Relaxed structures from a DFT study of gaseous SiMe2(NHMe); name: dimethyl(methylamido)silicon

They can include metastable forms and fragments. An ion may have rearranged or come apart. Learned potentials proposed many of the starting structures.

The neutral form of SiMe2(NHMe) (3 C, 10 H, 1 N and 1 Si atoms, doublet), relaxed in ωB97X-D3(BJ):
15
pbc="F F F"
Si -0.634 -0.246 -0.442
C 0.813 -0.037 -1.626
H 0.439 0.075 -2.656
H 1.391 0.867 -1.366
H 1.495 -0.901 -1.614
C -1.8 1.225 -0.549
H -1.252 2.164 -0.362
H -2.614 1.148 0.189
H -2.261 1.285 -1.547
C 1.052 -1.141 1.634
N -0.026 -0.276 1.18
H 1.595 -0.685 2.479
H 1.779 -1.281 0.82
H 0.709 -2.144 1.948
H -0.686 -0.054 1.913

The anion of SiMe2(NHMe) (3 C, 10 H, 1 N and 1 Si atoms, charge -1, singlet), relaxed in ωB97X-D3(BJ):
15
pbc="F F F"
Si -0.991 -0.33 -0.845
C -0.686 1.569 -0.485
H -0.219 2.071 -1.352
H -1.659 2.065 -0.311
H -0.052 1.76 0.405
C -1.459 -0.818 0.98
H -0.706 -0.497 1.728
H -1.588 -1.91 1.073
H -2.42 -0.345 1.255
C 1.79 -0.456 -0.109
N 0.705 -0.988 -0.905
H 1.462 -0.352 0.939
H 2.152 0.549 -0.424
H 2.672 -1.13 -0.1
H 1.001 -1.188 -1.849
